Relaxed crystal structures

LaScS4 (P21), relaxed in r2SCAN+rVV10:
{"group": "P2_1", "cell": {"a": 8.034, "b": 3.875, "c": 7.98, "beta": 86.03}, "sites": [["La", "2a", 0.261, 0.285, 0.1373], ["Sc", "2a", 0.3108, 0.2642, 0.6447], ["S", "2a", 0.6276, 0.2788, 0.1343], ["S", "2a", 0.637, 0.2812, 0.5986], ["S", "2a", 0.9842, 0.8003, 0.142], ["S", "2a", -0.0361, 0.0923, 0.3629]]}

LaYS4 (P21), relaxed in r2SCAN+rVV10:
{"group": "P2_1", "cell": {"a": 8.04, "b": 4.005, "c": 8.007, "beta": 89.83}, "sites": [["La", "2a", 0.273, 0.285, 0.122], ["Y", "2a", 0.2802, 0.2129, 0.6196], ["S", "2a", 0.6357, 0.2607, 0.1349], ["S", "2a", 0.6314, 0.2381, 0.6144], ["S", "2a", 0.9976, 0.8305, 0.1492], ["S", "2a", 0.9928, 0.1444, 0.3649]]}

HfZrS4 (P2/m), relaxed in r2SCAN+rVV10:
{"group": "P2/m", "cell": {"a": 6.326, "b": 3.652, "c": 5.87, "beta": 89.99}, "sites": [["Zr", "1a", 0, 0, 0], ["Hf", "1e", 0.5, 0.5, 0], ["S", "2m", 0.336, 0, 0.2449], ["S", "2n", 0.8306, 0.5, 0.2459]]}

HfZrS4 (Imma), relaxed in r2SCAN+rVV10:
{"group": "Imma", "cell": {"a": 7.273, "b": 7.346, "c": 10.337}, "sites": [["Zr", "4a", 0, 0, 0], ["Hf", "4d", 0.25, 0.25, 0.75], ["S", "8h", 0, 0.9921, 0.2482], ["S", "8i", 0.2537, 0.25, 0.504]]}

BaSrS4 (P4/nbm), relaxed in r2SCAN+rVV10:
{"group": "P4/nbm", "origin": 2, "cell": {"a": 6.207, "c": 7.91}, "sites": [["Sr", "2a", 0.25, 0.25, 0], ["Ba", "2b", 0.25, 0.25, 0.5], ["S", "8m", 0.1297, 0.8703, 0.236]]}

BaSrS4 (C2), relaxed in r2SCAN+rVV10:
{"group": "C2", "cell": {"a": 9.155, "b": 4.626, "c": 8.716, "beta": 118.06}, "sites": [["Ba", "2a", 0, 0.1446, 0], ["Sr", "2b", 0, 0.8686, 0.5], ["S", "4c", 0.1548, 0.367, 0.7591], ["S", "4c", 0.3331, 0.147, 0.7128]]}

BaSrS4 (C2), relaxed in r2SCAN:
{"group": "C2", "cell": {"a": 9.199, "b": 4.667, "c": 8.776, "beta": 118.2}, "sites": [["Ba", "2a", 0, 0.1446, 0], ["Sr", "2b", 0, 0.8666, 0.5], ["S", "4c", 0.1549, 0.3652, 0.7584], ["S", "4c", 0.333, 0.1469, 0.7138]]}

LaYS4 (Aea2), relaxed in r2SCAN+rVV10:
{"group": "Aea2", "cell": {"a": 5.563, "b": 5.562, "c": 16.298}, "sites": [["La", "4a", 0, 0, 0.131], ["Y", "4a", 0, 0, 0.8628], ["S", "4a", 0, 0, 0.3119], ["S", "4a", 0, 0, 0.6901], ["S", "8b", 0.1346, 0.6346, -0.0053]]}

BaSrS4 (P2/c), relaxed in r2SCAN+rVV10:
{"group": "P2/c", "cell": {"a": 9.14, "b": 4.635, "c": 8.691, "beta": 117.8}, "sites": [["Ba", "2e", 0, 0.1158, 0.25], ["Sr", "2f", 0.5, 0.657, 0.25], ["S", "4g", 0.1707, 0.3788, 0.0333], ["S", "4g", 0.3499, 0.1572, 0.9884]]}

BaSrS4 (C2/m), relaxed in r2SCAN+rVV10:
{"group": "C2/m", "cell": {"a": 6.996, "b": 5.923, "c": 8.071, "beta": 90.06}, "sites": [["Ba", "2a", 0, 0, 0], ["Sr", "2d", 0, 0.5, 0.5], ["S", "4i", 0.091, 0, 0.3961], ["S", "4i", 0.4315, 0, 0.884]]}
